Relaxed structures from a DFT study of the Σ5 (001) twist grain boundary in CsCl-type IrAl

They can include metastable forms and reference structures, such as a clean host or a free molecule. Learned potentials proposed many of the starting structures, and made any amorphous part.

One form of the boundary (110 Al and 110 Ir atoms), relaxed in r2SCAN:
220
Lattice="9.4666 0 0.003 0 9.4666 0.0018 4.7478 2.8895 34.1648" pbc="T T T"
Ir 0.473 1.421 0.014
Ir 4.256 3.312 0.013
Ir 1.418 4.26 0.021
Ir 2.369 7.098 0.013
Ir 6.153 8.995 0.024
Al 8.045 0.474 1.515
Al 5.206 1.419 1.514
Al 2.362 2.36 1.522
Al 8.986 3.316 1.517
Al 6.152 4.26 1.506
Al 3.321 5.203 1.522
Al 0.478 6.161 1.517
Al 7.101 7.102 1.51
Al 4.263 8.046 1.515
Al 1.419 8.993 1.51
Ir 3.317 0.466 2.958
Ir 0.46 1.425 2.995
Ir 7.092 2.364 2.959
Ir 4.254 3.3 2.993
Ir 1.419 4.26 3.032
Ir 8.051 5.219 2.976
Ir 5.215 6.157 2.962
Ir 2.381 7.096 2.99
Ir 8.989 8.054 2.96
Ir 6.153 8.994 3.034
Al 6.153 4.261 4.505
Al 1.417 8.994 4.507
Al 7.999 0.475 4.615
Al 5.205 1.372 4.615
Al 2.355 2.349 4.559
Al 8.977 3.324 4.552
Al 3.332 5.195 4.556
Al 9.951 6.171 4.55
Al 7.101 7.149 4.615
Al 4.31 8.044 4.617
Ir 7.086 2.424 5.928
Ir 5.223 6.096 5.937
Ir 9.049 8.059 5.932
Ir 3.256 9.922 5.933
Ir 9.921 1.404 6.023
Ir 4.277 3.297 6.021
Ir 8.035 5.22 6.004
Ir 2.379 7.113 6.008
Ir 1.419 4.263 6.068
Ir 6.153 8.996 6.197
Al 2.368 2.389 7.47
Al 9.011 3.313 7.471
Al 3.294 5.219 7.474
Al 9.927 6.139 7.474
Al 6.167 4.277 7.789
Al 1.435 9.004 7.788
Al 7.112 1.422 8.109
Al 5.206 7.145 8.103
Al 8.032 8.065 8.107
Al 4.289 9.976 8.104
Ir 1.429 4.286 9.393
Ir 6.162 9.018 9.517
Ir 5.204 2.407 9.569
Ir 4.328 5.219 9.649
Ir 7.124 6.167 9.574
Ir 9.968 7.185 9.645
Ir 3.314 8.061 9.577
Ir 9.022 9.984 9.562
Ir 2.365 1.392 9.655
Ir 8.002 3.356 9.652
Al 7.101 1.463 11.023
Al 9.95 2.442 10.965
Al 3.277 3.339 10.964
Al 9.053 5.236 10.963
Al 2.38 6.132 10.961
Al 5.229 7.11 11.026
Al 8.076 8.085 11.021
Al 4.256 9.957 11.027
Al 6.165 4.286 11.073
Al 10.899 9.022 11.071
Ir 2.37 1.451 12.626
Ir 5.207 2.39 12.6
Ir 8.062 3.348 12.628
Ir 10.898 4.288 12.558
Ir 4.268 5.227 12.623
Ir 7.125 6.185 12.602
Ir 9.96 7.124 12.622
Ir 3.329 8.061 12.604
Ir 6.165 9.02 12.553
Ir 9 9.98 12.596
Al 7.108 1.454 14.055
Al 9.951 2.396 14.062
Al 3.324 3.339 14.061
Al 6.166 4.288 14.067
Al 9.007 5.235 14.062
Al 2.379 6.179 14.061
Al 5.224 7.121 14.055
Al 8.065 8.078 14.054
Al 10.898 9.022 14.066
Al 4.266 9.964 14.056
Ir 2.378 1.448 15.597
Ir 5.22 2.393 15.589
Ir 8.06 3.342 15.608
Ir 10.898 4.288 15.577
Ir 4.271 5.233 15.596
Ir 7.113 6.182 15.589
Ir 9.954 7.128 15.596
Ir 3.328 8.074 15.594
Ir 6.166 9.021 15.565
Ir 9.003 9.969 15.587
Al 7.113 1.448 17.081
Al 9.952 2.394 17.084
Al 3.327 3.34 17.081
Al 6.166 4.288 17.086
Al 9.004 5.236 17.084
Al 2.379 6.181 17.081
Al 5.221 7.127 17.078
Al 8.059 8.075 17.077
Al 10.898 9.023 17.082
Al 4.273 9.969 17.078
Ir 5.223 2.393 18.576
Ir 8.06 3.342 18.598
Ir 10.897 4.289 18.569
Ir 4.271 5.235 18.567
Ir 7.112 6.18 18.574
Ir 9.954 7.129 18.567
Ir 3.328 8.075 18.586
Ir 6.165 9.02 18.555
Ir 9.005 9.969 18.573
Ir 11.847 10.914 18.566
Al 9.959 2.399 20.107
Al 3.327 3.341 20.097
Al 6.16 4.284 20.109
Al 9.001 5.242 20.107
Al 11.846 6.184 20.102
Al 5.218 7.128 20.101
Al 8.059 8.075 20.096
Al 10.902 9.023 20.102
Al 4.274 9.967 20.101
Al 7.117 10.909 20.107
Ir 4.266 5.239 21.541
Ir 9.958 7.136 21.539
Ir 6.163 9.015 21.534
Ir 11.855 10.912 21.536
Ir 5.225 2.383 21.567
Ir 8.06 3.342 21.61
Ir 10.896 4.301 21.558
Ir 7.1 6.178 21.561
Ir 3.327 8.074 21.605
Ir 9.018 9.972 21.563
Al 9.97 2.405 23.135
Al 3.327 3.341 23.091
Al 6.149 4.277 23.141
Al 8.996 5.253 23.136
Al 8.061 8.076 23.09
Al 7.124 10.899 23.14
Al 11.846 6.231 23.202
Al 5.172 7.126 23.2
Al 10.948 9.024 23.199
Al 4.275 9.921 23.198
Ir 4.257 5.178 24.518
Ir 9.897 7.144 24.514
Ir 6.223 9.007 24.511
Ir 11.86 10.97 24.508
Ir 5.204 2.378 24.601
Ir 8.063 3.344 24.646
Ir 10.911 4.301 24.586
Ir 7.102 6.195 24.588
Ir 9.021 9.956 24.594
Ir 12.796 8.077 24.77
Al 9.936 2.387 26.058
Al 6.194 4.298 26.056
Al 9.019 5.218 26.06
Al 7.113 10.94 26.054
Al 12.79 3.358 26.374
Al 8.058 8.085 26.374
Al 4.298 6.224 26.688
Al 10.931 7.144 26.689
Al 5.214 9.05 26.692
Al 11.858 9.974 26.692
Ir 8.072 3.367 27.966
Ir 12.806 8.1 28.095
Ir 9.948 9.066 28.142
Ir 4.304 10.959 28.14
Ir 10.969 2.44 28.23
Ir 5.177 4.303 28.231
Ir 11.846 5.249 28.155
Ir 9.002 6.267 28.226
Ir 6.19 7.142 28.158
Ir 7.139 9.938 28.235
Al 9.916 4.319 29.546
Al 7.124 5.213 29.548
Al 9.02 10.99 29.547
Al 6.227 11.888 29.548
Al 4.275 6.192 29.613
Al 10.893 7.168 29.606
Al 5.248 9.039 29.611
Al 11.87 10.013 29.604
Al 12.808 3.368 29.656
Al 8.072 8.102 29.658
Ir 8.072 3.369 31.129
Ir 12.806 8.102 31.13
Ir 5.236 4.308 31.202
Ir 11.845 5.267 31.173
Ir 9.01 6.206 31.201
Ir 6.174 7.143 31.186
Ir 9.971 9.063 31.169
Ir 7.133 9.998 31.204
Ir 13.765 10.938 31.168
Ir 10.908 11.896 31.205
Al 9.963 4.317 32.648
Al 13.747 6.202 32.646
Al 10.904 7.16 32.641
Al 5.239 9.046 32.646
Al 11.864 10.003 32.641
Al 9.019 10.943 32.648
Al 6.18 11.888 32.648
Al 12.806 3.37 32.652
Al 7.124 5.26 32.652
Al 8.073 8.102 32.657
Ir 8.073 3.368 34.139
Ir 11.856 5.264 34.15
Ir 12.807 8.103 34.142
Ir 9.969 9.051 34.15
Ir 13.752 10.942 34.149

One form of the boundary (50 Al and 50 Ir atoms), relaxed in r2SCAN:
100
Lattice="4.7333 -4.7333 -0.0055 4.7333 4.7333 -0.0026 1.9238 1.8975 31.0316" pbc="T T T"
Al 5.205 -3.316 0.007
Al 2.367 -2.367 0
Al 6.128 -0.463 0.011
Ir 7.103 -2.362 1.484
Ir 4.263 -1.422 1.528
Ir 1.421 -0.475 1.453
Ir 8.044 0.477 1.539
Ir 5.203 1.415 1.476
Al 3.301 0.475 3.019
Al 4.27 3.312 3.022
Al 5.223 -3.284 3.055
Al 6.153 -0.474 3.068
Al 7.082 2.337 3.053
Ir 1.419 -0.474 4.444
Ir 5.163 1.428 4.514
Ir 2.406 2.357 4.519
Ir 4.228 -1.37 4.576
Ir 8.076 0.424 4.581
Al 5.215 -3.176 5.953
Al 6.154 -0.476 6.003
Al 7.088 2.235 5.953
Al 2.861 0.17 6.441
Al 4.717 3.628 6.446
Ir 7.63 0.063 7.948
Ir 4.679 -0.996 7.951
Ir 3.788 1.899 7.991
Ir 0.961 0.905 8.165
Ir 6.617 2.895 8.166
Al 6.648 -1.848 9.357
Al 5.662 0.915 9.358
Al 2.877 0.016 9.501
Al 8.522 1.899 9.468
Al 4.699 3.785 9.5
Ir 4.747 -0.937 11.003
Ir 7.562 0.004 11.005
Ir 3.788 1.901 11.025
Ir 5.685 -3.77 11.078
Ir 6.624 2.837 11.082
Al 6.631 -1.888 12.491
Al 2.84 -0.001 12.5
Al 5.678 0.955 12.492
Al 8.522 1.9 12.498
Al 4.738 3.802 12.501
Ir 5.681 -3.778 14.03
Ir 4.735 -0.936 14.006
Ir 7.574 0.004 14.015
Ir 3.789 1.902 14.022
Ir 6.63 2.843 14.046
Al 6.627 -1.887 15.513
Al 2.841 0.007 15.517
Al 5.682 0.953 15.516
Al 8.523 1.9 15.516
Al 4.737 3.794 15.52
Ir 4.734 -0.936 16.986
Ir 7.575 0.005 17.011
Ir 10.416 0.952 16.997
Ir 3.79 1.903 17.018
Ir 6.629 2.843 17.027
Al 6.626 -1.895 18.531
Al 2.842 0.007 18.535
Al 5.686 0.952 18.541
Al 8.524 1.908 18.532
Al 4.733 3.795 18.542
Ir 10.412 0.943 19.949
Ir 4.74 -0.93 19.951
Ir 7.576 0.006 20.008
Ir 3.802 1.903 20.027
Ir 6.617 2.844 20.03
Al 6.664 -1.878 21.532
Al 8.487 1.891 21.532
Al 2.842 0.008 21.565
Al 5.702 0.992 21.675
Al 4.716 3.755 21.675
Ir 4.747 -0.988 22.866
Ir 10.403 1.002 22.867
Ir 7.576 0.008 23.042
Ir 3.734 1.844 23.084
Ir 6.685 2.903 23.082
Al 6.647 -1.721 24.587
Al 8.503 1.737 24.592
Al 5.21 2.383 25.029
Al 4.276 -0.328 25.079
Al 6.149 5.083 25.079
Ir 8.958 -0.45 26.513
Ir 6.201 0.479 26.518
Ir 3.288 1.483 26.451
Ir 7.136 3.277 26.456
Ir 9.945 2.381 26.588
Al 7.094 -1.405 28.011
Al 4.282 -0.43 27.979
Al 8.063 1.432 28.013
Al 5.211 2.381 27.964
Al 6.141 5.191 27.978
Ir 8.994 -0.465 29.543
Ir 3.32 1.43 29.493
Ir 7.101 3.329 29.505
Ir 6.161 0.492 29.556
Ir 9.943 2.382 29.58
Al 5.236 2.37 31.022
Al 6.159 5.223 31.025

One form of the boundary (55 Al and 55 Ir atoms), relaxed in r2SCAN:
110
Lattice="4.7333 -4.7333 0.0003 4.7333 4.7333 -0.0012 0.0315 1.8805 34.0368" pbc="T T T"
Ir 5.205 -3.313 0.012
Ir 2.367 -2.367 0
Ir 6.155 -0.475 0.02
Al 4.261 -1.418 1.514
Al 1.421 -0.472 1.505
Al 8.047 0.473 1.516
Al 5.207 1.418 1.505
Al 2.365 2.365 1.512
Ir 5.204 -3.311 3.018
Ir 6.157 -0.477 3.019
Ir 3.314 0.473 2.956
Ir 7.098 2.362 2.982
Ir 4.263 3.318 2.975
Al 1.433 -0.474 4.524
Al 5.197 1.419 4.524
Al 4.245 -1.451 4.557
Al 8.047 0.474 4.569
Al 2.383 2.396 4.555
Ir 3.315 0.474 5.945
Ir 7.058 2.375 6.016
Ir 4.3 3.306 6.006
Ir 5.239 -3.362 6.069
Ir 6.125 -0.427 6.07
Al 4.254 -1.558 7.451
Al 8.051 0.474 7.503
Al 2.38 2.502 7.455
Al 4.76 1.099 7.949
Al 1.891 -0.16 7.955
Ir 4.8 -3.739 9.454
Ir 6.588 -0.064 9.454
Ir 5.698 2.83 9.488
Ir 3.791 -0.908 9.668
Ir 2.865 1.838 9.665
Al 7.568 1.847 10.863
Al 3.822 3.816 10.86
Al 5.695 -1.902 10.972
Al 1.874 -0.017 11.002
Al 4.783 0.947 11.002
Ir 4.736 -3.798 12.511
Ir 6.655 -0.006 12.507
Ir 5.694 2.832 12.522
Ir 3.799 -0.965 12.583
Ir 2.859 1.894 12.583
Al 5.695 -1.901 14.002
Al 1.911 -0.002 14.004
Al 4.747 0.93 14.002
Al 7.583 1.888 13.993
Al 3.805 3.775 13.994
Ir 4.747 -3.797 15.519
Ir 3.803 -0.958 15.547
Ir 6.643 -0.007 15.509
Ir 2.853 1.885 15.548
Ir 5.693 2.832 15.513
Al 5.695 -1.902 17.022
Al 1.909 -0.01 17.022
Al 4.747 0.937 17.019
Al 7.586 1.885 17.015
Al 3.8 3.777 17.015
Ir 3.802 -0.957 18.524
Ir 6.642 -0.01 18.489
Ir 2.852 1.882 18.528
Ir 5.692 2.833 18.49
Ir 4.748 5.672 18.518
Al 5.69 -1.9 20.044
Al 1.912 -0.013 20.044
Al 4.748 0.945 20.035
Al 7.584 1.877 20.033
Al 3.8 3.776 20.035
Ir 3.801 -0.957 21.516
Ir 6.636 -0.019 21.454
Ir 2.84 1.881 21.53
Ir 5.696 2.84 21.454
Ir 4.759 5.673 21.526
Al 4.712 0.928 23.035
Al 7.621 1.892 23.035
Al 3.8 3.777 23.065
Al 5.673 -1.941 23.177
Al 1.927 0.028 23.174
Ir 6.63 0.037 24.372
Ir 5.704 2.783 24.369
Ir 3.797 -0.955 24.549
Ir 2.907 1.939 24.584
Ir 4.695 5.614 24.583
Al 4.735 0.776 26.089
Al 7.604 2.035 26.082
Al 1.444 1.401 26.534
Al 7.115 -0.627 26.582
Al 5.241 3.433 26.586
Ir 5.195 -1.431 28.031
Ir 2.437 -0.5 28.022
Ir 3.37 2.302 27.968
Ir 4.256 5.237 27.968
Ir 6.18 1.401 28.092
Al 7.112 -0.521 29.482
Al 4.298 0.456 29.513
Al 1.448 1.401 29.468
Al 8.062 2.349 29.513
Al 5.25 3.326 29.48
Ir 3.338 2.352 31.019
Ir 4.291 5.186 31.02
Ir 5.231 -1.443 31.062
Ir 2.397 -0.487 31.056
Ir 6.18 1.402 31.081
Al 7.13 -0.49 32.525
Al 4.288 0.457 32.532
Al 1.448 1.402 32.521
Al 8.074 2.347 32.533
Al 5.234 3.293 32.523
Ir 3.34 2.35 34.017
Ir 4.29 5.188 34.025

One form of the boundary (55 Al and 55 Ir atoms), relaxed in r2SCAN:
110
Lattice="4.7333 -4.7333 -0.0008 4.7333 4.7333 -0.0015 3.0618 -1.5469 34.1818" pbc="T T T"
Ir 7.563 -0.949 0.013
Ir 4.733 0 0
Ir 5.671 2.836 0.007
Al 5.679 -1.892 1.512
Al 2.841 -0.947 1.509
Al 9.466 0 1.508
Al 6.627 0.947 1.516
Al 3.786 1.893 1.514
Ir 3.786 -2.84 2.975
Ir 7.572 -0.946 3.007
Ir 4.736 0.002 3.019
Ir 1.893 0.944 2.968
Ir 5.675 2.84 2.992
Al 2.839 -0.96 4.537
Al 9.463 0.006 4.542
Al 5.702 -1.899 4.552
Al 6.626 0.961 4.564
Al 3.779 1.891 4.556
Ir 3.804 -2.846 6.006
Ir 1.894 0.929 5.99
Ir 5.677 2.867 6.03
Ir 7.606 -0.942 6.072
Ir 4.725 -0.023 6.066
Al 5.75 -1.887 7.549
Al 6.552 0.984 7.494
Al 3.772 1.834 7.541
Al 2.872 -1.013 7.61
Al 9.261 0.237 7.967
Ir 4.413 0.139 9.416
Ir 8.115 -1.643 9.589
Ir 1.487 -0.807 9.612
Ir 5.297 -2.699 9.728
Ir 7.267 1.116 9.734
Al 7.251 -3.644 10.914
Al 5.272 2.044 10.942
Al 3.428 -1.676 11.008
Al 6.238 -0.756 11.016
Al 9.117 0.148 11.105
Ir 5.321 -2.663 12.65
Ir 8.15 -1.735 12.6
Ir 1.536 -0.777 12.612
Ir 4.363 0.182 12.569
Ir 7.199 1.126 12.652
Al 7.2 -3.618 14.062
Al 3.428 -1.725 14.069
Al 6.263 -0.771 14.067
Al 9.097 0.172 14.07
Al 5.314 2.072 14.062
Ir 5.315 -2.664 15.609
Ir 8.156 -1.723 15.599
Ir 1.527 -0.774 15.6
Ir 4.363 0.174 15.586
Ir 7.205 1.116 15.61
Al 7.205 -3.614 17.091
Al 3.419 -1.722 17.091
Al 6.26 -0.775 17.091
Al 9.101 0.173 17.092
Al 5.316 2.065 17.091
Ir 5.315 -2.666 18.573
Ir 8.157 -1.724 18.596
Ir 10.993 -0.775 18.583
Ir 4.364 0.174 18.583
Ir 7.205 1.115 18.573
Al 7.206 -3.621 20.12
Al 3.423 -1.721 20.112
Al 6.257 -0.779 20.115
Al 9.092 0.176 20.113
Al 5.32 2.069 20.121
Ir 5.321 -2.675 21.53
Ir 7.2 1.114 21.533
Ir 8.157 -1.731 21.614
Ir 10.984 -0.772 21.57
Ir 4.37 0.185 21.582
Al 3.404 -1.697 23.078
Al 7.248 -3.593 23.24
Al 6.282 -0.793 23.166
Al 9.092 0.127 23.174
Al 5.269 2.095 23.268
Ir 5.253 -2.665 24.448
Ir 7.223 1.15 24.454
Ir 11.033 -0.742 24.571
Ir 4.405 0.094 24.594
Ir 8.107 -1.688 24.766
Al 3.259 -1.786 26.216
Al 8.749 -3.383 26.641
Al 9.648 -0.536 26.572
Al 6.771 0.338 26.634
Al 5.968 -2.533 26.689
Ir 7.795 -1.526 28.117
Ir 4.914 -0.607 28.111
Ir 6.843 -4.416 28.153
Ir 10.626 -2.478 28.192
Ir 8.716 1.297 28.177
Al 8.741 -3.44 29.626
Al 5.894 -2.51 29.619
Al 3.057 -1.555 29.641
Al 9.681 -0.589 29.646
Al 6.819 0.35 29.631
Ir 6.845 -4.39 31.191
Ir 10.628 -2.493 31.215
Ir 7.784 -1.551 31.164
Ir 4.948 -0.604 31.175
Ir 8.734 1.291 31.207
Al 8.734 -3.442 32.668
Al 5.893 -2.496 32.667
Al 3.054 -1.549 32.675
Al 9.679 -0.602 32.674
Al 6.841 0.343 32.671
Ir 6.849 -4.386 34.175
Ir 4.957 -0.6 34.17

One form of the boundary (50 Al and 50 Ir atoms), relaxed in r2SCAN:
100
Lattice="4.7333 -4.7333 -0.006 4.7333 4.7333 0.0001 1.8968 -1.1716 31.1839" pbc="T T T"
Al 5.66 -1.874 0
Al 2.84 -0.947 0.004
Al 0 0 0
Al 6.607 0.967 -0.002
Al 3.787 1.894 0.002
Ir 3.788 -2.839 1.477
Ir 7.572 -0.948 1.467
Ir 4.732 0.001 1.492
Ir 1.894 0.946 1.515
Ir 5.68 2.841 1.499
Al 5.685 -1.89 3.022
Al 2.837 -0.953 3.03
Al 9.461 0.008 3.023
Al 6.624 0.944 3.019
Al 3.792 1.893 3.028
Ir 3.791 -2.833 4.443
Ir 7.579 -0.953 4.429
Ir 4.72 -0.004 4.478
Ir 1.9 0.94 4.528
Ir 5.675 2.853 4.487
Al 6.609 0.974 5.981
Al 5.694 -1.925 6.067
Al 9.517 0.009 6.107
Al 3.765 1.858 6.131
Al 2.804 -0.907 6.186
Ir 7.561 -0.89 7.34
Ir 3.758 -2.853 7.379
Ir 4.815 -0.031 7.461
Ir 5.635 2.786 7.501
Ir 1.884 1.001 7.686
Al 6.745 1.104 9.152
Al 4.73 -2.398 9.508
Al 0.906 -0.557 9.519
Al 7.615 -1.578 9.592
Al 3.699 0.35 9.558
Ir 6.595 -3.412 11.018
Ir 5.674 -0.55 11.03
Ir 4.759 2.256 11.042
Ir 2.82 -1.524 11.102
Ir 8.505 0.391 11.076
Al 4.721 -2.45 12.548
Al 7.58 -1.518 12.531
Al 3.776 0.363 12.54
Al 0.925 -0.577 12.554
Al 6.623 1.31 12.555
Ir 6.621 -3.412 14.063
Ir 2.828 -1.524 14.112
Ir 5.673 -0.576 14.091
Ir 8.512 0.368 14.103
Ir 4.724 2.259 14.101
Al 5.672 -5.309 15.587
Al 4.727 -2.469 15.588
Al 7.566 -1.522 15.592
Al 3.778 0.37 15.594
Al 6.617 1.318 15.598
Ir 6.62 -3.411 17.085
Ir 2.832 -1.52 17.083
Ir 5.671 -0.576 17.095
Ir 8.516 0.372 17.074
Ir 4.722 2.26 17.123
Al 4.721 -2.462 18.63
Al 7.568 -1.514 18.646
Al 10.419 -0.575 18.631
Al 6.623 1.299 18.637
Al 3.764 0.367 18.655
Ir 6.584 -3.407 20.144
Ir 2.839 -1.543 20.109
Ir 8.524 0.373 20.084
Ir 5.67 -0.602 20.156
Ir 4.749 2.261 20.168
Al 7.645 -1.501 21.628
Al 3.729 0.426 21.594
Al 10.438 -0.594 21.667
Al 6.614 1.247 21.677
Al 4.599 -2.256 22.034
Ir 9.46 -2.152 23.5
Ir 5.709 -3.938 23.685
Ir 6.529 -1.121 23.725
Ir 3.783 -0.261 23.846
Ir 7.586 1.701 23.807
Al 8.54 -0.244 25
Al 7.579 -3.009 25.055
Al 1.827 -1.161 25.078
Al 5.65 0.773 25.119
Al 4.735 -2.125 25.205
Ir 5.669 -4.004 26.699
Ir 9.443 -2.091 26.658
Ir 6.624 -1.147 26.708
Ir 7.553 1.682 26.743
Ir 3.765 -0.198 26.757
Al 7.552 -3.044 28.157
Al 4.72 -2.096 28.167
Al 1.882 -1.16 28.163
Al 8.507 -0.199 28.155
Al 5.659 0.739 28.164
Ir 5.664 -3.993 29.687
Ir 9.449 -2.097 29.671
Ir 6.612 -1.152 29.694
Ir 3.772 -0.204 29.718
Ir 7.556 1.688 29.709
